Relaxed surfaces of TiLiB4 (P6/mmm)

Miller indices refer to the conventional cell with roughly a = 3.0 Å, c = 6.8 Å. A slab's termination, or an adsorbate's site, needn't be the most stable one. Unless it was free, the lattice is the bulk crystal's, which may come from another functional.

A (0001) slab (16 B, 4 Li and 4 Ti atoms), relaxed in r2SCAN:
24
Lattice="3.0158 0 0 0 5.2235 0 0 0 28.2443" pbc="T T F"
Li 0 0 7.763
B 1.508 0.878 9.161
B 0 1.744 9.172
B 0 3.479 9.172
B 1.508 4.346 9.161
Ti 1.508 2.612 10.738
Ti 0 0 10.759
B 1.508 0.87 12.317
B 0 1.739 12.303
B 0 3.484 12.303
B 1.508 4.354 12.317
Li 0 0 14.114
Li 1.508 2.612 14.13
B 1.508 0.872 15.942
B 0 1.742 15.927
B 0 3.481 15.927
B 1.508 4.351 15.942
Ti 0 0 17.506
Ti 1.508 2.612 17.485
B 1.508 0.868 19.073
B 0 1.734 19.084
B 0 3.49 19.084
B 1.508 4.356 19.073
Li 1.508 2.612 20.481

A (0001) slab (8 B, 2 Li and 2 Ti atoms), relaxed in r2SCAN with the first 6 atoms held:
12
Lattice="3.0158 0 0 -1.5079 2.6118 0 0 0 26.4301" pbc="T T F"
Ti 0 0 10.736
B 1.508 0.871 12.308
B 0 1.741 12.308
Li 0 0 14.122
B 1.508 0.871 15.936
B 0 1.741 15.936
Li 0 0 7.734
B 1.508 0.871 9.147
B 0 1.741 9.147
Ti 0 0 17.554
B 1.508 0.871 19.05
B 0 1.741 19.05
